Relaxed structures: Pnma ThS2(100) on Fm-3m GeTe(100)

1 cell of ThS2(100) on 2 of GeTe(100), with [010] along [011]; the film is strained by −1.9% and −2.5% in the plane and +2.1% along its normal. The learned potential PET-MAD placed the film on the substrate, for up to three pairs of terminations. DFT then relaxed up to 6 Å on each side of the interface, with the rest of the substrate held and the rest of the film rigid, and the same atoms of each slab alone.

The interface (16 Ge, 28 S, 16 Te and 14 Th atoms), relaxed in r2SCAN+rVV10:
74
Lattice="4.2036 0 0 0 8.4071 0 0 0 64" pbc="T T F"
Te 0.001 4.084 7.376
Te 0.001 8.287 7.376
Ge 2.103 2.269 7.548
Ge 2.103 6.472 7.548
Ge 4.2 0.091 10.21
Ge 4.2 4.295 10.21
Te 2.103 2.001 10.33
Te 2.103 6.205 10.33
Te 0 0 13.352
Ge 2.102 2.102 13.352
Te 0 4.204 13.352
Ge 2.102 6.305 13.352
Ge 0 0 16.325
Te 2.102 2.102 16.325
Ge 0 4.204 16.325
Te 2.102 6.305 16.325
Te 0 0 19.297
Ge 2.102 2.102 19.297
Te 0 4.204 19.297
Ge 2.102 6.305 19.297
Ge 0 0 22.27
Te 2.102 2.102 22.27
Ge 0 4.204 22.27
Te 2.102 6.305 22.27
Te 0.001 8.363 25.228
Te 0.001 4.156 25.319
Ge 2.105 2.18 25.404
Ge 2.105 6.447 25.39
Ge 0.004 4.416 28.076
Ge 0.004 0.199 28.176
Te 2.105 2.065 28.173
Te 2.105 6.284 28.276
S 0.016 0.104 30.799
S 2.12 2.838 31.551
Th 2.119 0.013 32.533
Th 0.018 3.819 32.919
S 0.018 6.483 33.23
S 0.018 1.434 34.283
S 2.12 4.28 34.88
S 2.12 7.619 35.409
Th 0.019 6.051 36.328
Th 2.12 1.784 36.451
S 0.018 3.412 37.205
S 0.018 0.062 37.973
S 2.121 5.673 38.463
S 2.121 2.323 39.228
Th 0.02 3.939 40.047
Th 2.123 8.14 40.097
S 0.021 6.528 40.921
S 0.02 1.47 41.682
S 2.121 4.267 42.174
S 2.122 7.618 42.943
Th 2.12 1.798 43.816
Th 0.019 5.999 43.756
S 0.018 3.412 44.628
S 0.018 0.062 45.396
S 2.121 5.673 45.887
S 2.121 2.323 46.651
Th 0.02 3.939 47.47
Th 2.123 8.14 47.52
S 0.021 6.528 48.345
S 0.02 1.47 49.106
S 2.121 4.267 49.597
S 2.122 7.618 50.367
Th 0.019 5.977 51.095
Th 2.12 1.815 51.276
S 0.019 3.401 52.141
S 0.019 0.077 52.664
S 2.122 5.626 53.205
S 2.124 2.234 54.396
Th 2.122 7.949 54.669
Th 0.019 4.247 54.998
S 0.02 7.257 56.147
S 2.124 4.621 56.626

The strained slab of Pnma ThS2(100) alone (28 S and 14 Th atoms), relaxed in r2SCAN+rVV10:
42
Lattice="4.2036 0 0 0 8.4071 0 0 0 40.32" pbc="T T F"
S 0.024 0.097 7.219
S 2.127 2.87 7.863
Th 2.126 8.395 8.872
Th 0.025 3.782 9.262
S 0.025 6.436 9.636
S 0.025 1.425 10.677
S 2.127 4.249 11.251
S 2.126 7.603 11.789
Th 0.025 6.025 12.671
Th 2.127 1.774 12.81
S 0.025 3.39 13.579
S 0.025 0.039 14.347
S 2.128 5.65 14.838
S 2.127 2.301 15.603
Th 0.026 3.916 16.422
Th 2.129 8.117 16.472
S 0.028 6.506 17.296
S 0.026 1.448 18.057
S 2.127 4.244 18.549
S 2.128 7.595 19.317
Th 0.026 5.976 20.131
Th 2.126 1.775 20.19
S 0.025 3.39 21.002
S 0.025 0.039 21.771
S 2.128 5.65 22.261
S 2.127 2.301 23.026
Th 0.026 3.916 23.845
Th 2.129 8.117 23.895
S 0.028 6.506 24.719
S 0.026 1.448 25.48
S 2.127 4.244 25.972
S 2.128 7.595 26.741
Th 0.026 5.954 27.47
Th 2.127 1.792 27.65
S 0.026 3.378 28.515
S 0.025 0.055 29.038
S 2.128 5.603 29.579
S 2.13 2.211 30.771
Th 2.128 7.927 31.043
Th 0.025 4.224 31.372
S 0.026 7.235 32.521
S 2.13 4.598 33.001
